Relaxed point defects in Lu2SiO5 (C2/c)

Each is one defect in a periodic cell, named by the atoms that it adds and removes. Nearby atoms may have rearranged, and its site needn't be the most stable one. Unless it was free, the lattice is the bulk crystal's, which may come from another functional.

One interstitial He atom (HeLu24O60Si12), relaxed in r2SCAN with the lattice free:
97
Lattice="-5.4596 0 8.6488 -7.1417 -9.9758 -0.0078 0 -19.9516 0" pbc="T T T"
Lu -0.705 -18.323 0.261
Lu -0.702 -11.66 0.264
Lu -0.677 -5.021 0.278
O -3.241 -16.124 0.549
O -3.222 -9.472 0.54
O -3.305 -22.765 0.59
O -0.812 -13.926 0.874
O -0.804 -7.272 0.879
O -0.805 -0.634 0.876
O -6.619 -26.665 1.147
O -6.462 -13.403 1.098
O -6.607 -19.995 1.16
Lu -2.908 -20.723 1.388
Lu -2.894 -14.089 1.385
Lu -2.895 -7.435 1.39
O -5.261 -24.31 1.498
O -2.671 -18.526 1.487
O -5.222 -17.608 1.526
O -2.676 -11.876 1.494
O -5.224 -10.935 1.51
O -2.672 -5.205 1.521
Si -3.658 -17.222 1.669
Si -3.657 -10.567 1.659
Si -3.716 -3.939 1.687
He -1.361 -2.816 2.151
Si -6.207 -20.542 2.636
Si -6.148 -13.914 2.608
Si -6.206 -7.246 2.626
O -7.188 -21.852 2.801
O -4.64 -20.91 2.785
O -7.191 -15.181 2.774
O -4.603 -14.334 2.797
O -7.193 -8.55 2.808
O -4.642 -7.633 2.769
Lu -6.97 -24.065 2.91
Lu -6.968 -17.411 2.906
Lu -6.956 -10.747 2.907
O -3.245 -16.689 3.148
O -3.257 -10.019 3.135
O -3.401 -3.427 3.197
O -9.052 -23.901 3.421
O -9.06 -17.248 3.416
O -9.059 -10.61 3.419
O -6.559 -12.789 3.706
O -6.623 -6.148 3.746
O -6.641 -19.448 3.755
Lu -9.158 -28.298 4.035
Lu -9.162 -21.636 4.032
Lu -9.186 -14.996 4.017
Lu -3.413 -14.913 4.603
Lu -3.438 -8.255 4.588
Lu -3.442 -1.607 4.596
O -6.005 -23.752 4.898
O -5.959 -17.092 4.86
O -5.96 -10.441 4.871
O -3.538 -19.294 5.205
O -3.531 -12.644 5.204
O -3.541 -5.994 5.205
O -9.294 -13.203 5.449
O -9.318 -26.532 5.49
O -9.343 -19.865 5.476
Lu -5.626 -19.128 5.714
Lu -5.619 -12.481 5.702
Lu -5.633 -5.831 5.718
O -5.404 -21.35 5.832
O -7.958 -15.617 5.822
O -5.402 -14.695 5.826
O -7.952 -8.968 5.848
O -5.402 -8.041 5.818
O -7.967 -22.238 5.854
Si -6.411 -22.641 6.008
Si -6.395 -15.998 5.978
Si -6.387 -9.346 5.992
Si -8.912 -12.666 6.936
Si -8.928 -25.974 6.966
Si -8.936 -19.322 6.952
O -9.921 -24.671 7.118
O -7.371 -18.943 7.096
O -9.921 -18.017 7.126
O -7.356 -12.262 7.09
O -9.919 -11.374 7.112
O -7.365 -5.642 7.122
Lu -9.705 -22.456 7.242
Lu -9.69 -15.807 7.226
Lu -9.697 -9.152 7.23
O -6.005 -16.556 7.454
O -5.98 -9.889 7.467
O -6.029 -3.227 7.495
O -11.785 -29.27 7.739
O -11.792 -22.62 7.739
O -11.782 -15.97 7.739
O -9.318 -13.777 8.046
O -9.363 -20.417 8.073
O -9.364 -7.117 8.084
Lu -11.91 -24.889 8.341
Lu -11.881 -11.583 8.348
Lu -11.885 -18.23 8.356
